Relaxed crystal structures

Mn2Co3Ge (P63/mmc), relaxed in r2SCAN:
{"group": "P6_3/mmc", "cell": {"a": 4.769, "c": 7.794}, "sites": [["Mn", "4f", "1/3", "2/3", 0.0696], ["Ge", "2a", 0, 0, 0], ["Co", "6h", 0.8263, 0.6526, 0.25]]}

YCo2 (P63/mmc), relaxed in r2SCAN:
{"group": "P6_3/mmc", "cell": {"a": 5.027, "c": 8.59}, "sites": [["Y", "4f", "1/3", "2/3", 0.0641], ["Co", "2a", 0, 0, 0], ["Co", "6h", 0.8361, 0.6722, 0.25]]}

Sc2MnFe3 (P63/mmc), relaxed in r2SCAN:
{"group": "P6_3/mmc", "cell": {"a": 5.029, "c": 8.191}, "sites": [["Sc", "4f", "1/3", "2/3", 0.0655], ["Mn", "2a", 0, 0, 0], ["Fe", "6h", 0.8284, 0.6568, 0.25]]}

Mg2Co3Ni (P63/mmc), relaxed in r2SCAN:
{"group": "P6_3/mmc", "cell": {"a": 4.732, "c": 8.102}, "sites": [["Mg", "4f", "1/3", "2/3", 0.062], ["Ni", "2a", 0, 0, 0], ["Co", "6h", 0.8314, 0.6628, 0.25]]}

CaCo2 (P63/mmc), relaxed in r2SCAN:
{"group": "P6_3/mmc", "cell": {"a": 5.032, "c": 8.632}, "sites": [["Ca", "4f", "1/3", "2/3", 0.0627], ["Co", "2a", 0, 0, 0], ["Co", "6h", 0.8376, 0.6752, 0.25]]}

MgCo2 (P63/mmc), relaxed in PBE:
{"group": "P6_3/mmc", "cell": {"a": 4.835, "c": 7.861}, "sites": [["Mg", "4f", "1/3", "2/3", 0.0631], ["Co", "2a", 0, 0, 0], ["Co", "6h", 0.8294, 0.6588, 0.25]]}

Zr2Fe3Si (P63/mmc), relaxed in PBE:
{"group": "P6_3/mmc", "cell": {"a": 4.981, "c": 8.046}, "sites": [["Zr", "4f", "1/3", "2/3", 0.0639], ["Si", "2a", 0, 0, 0], ["Fe", "6h", 0.8302, 0.6604, 0.25]]}

Sc2Co3Al (P63/mmc), relaxed in r2SCAN:
{"group": "P6_3/mmc", "cell": {"a": 4.972, "c": 8.195}, "sites": [["Sc", "4f", "1/3", "2/3", 0.0685], ["Al", "2a", 0, 0, 0], ["Co", "6h", 0.8269, 0.6538, 0.25]]}
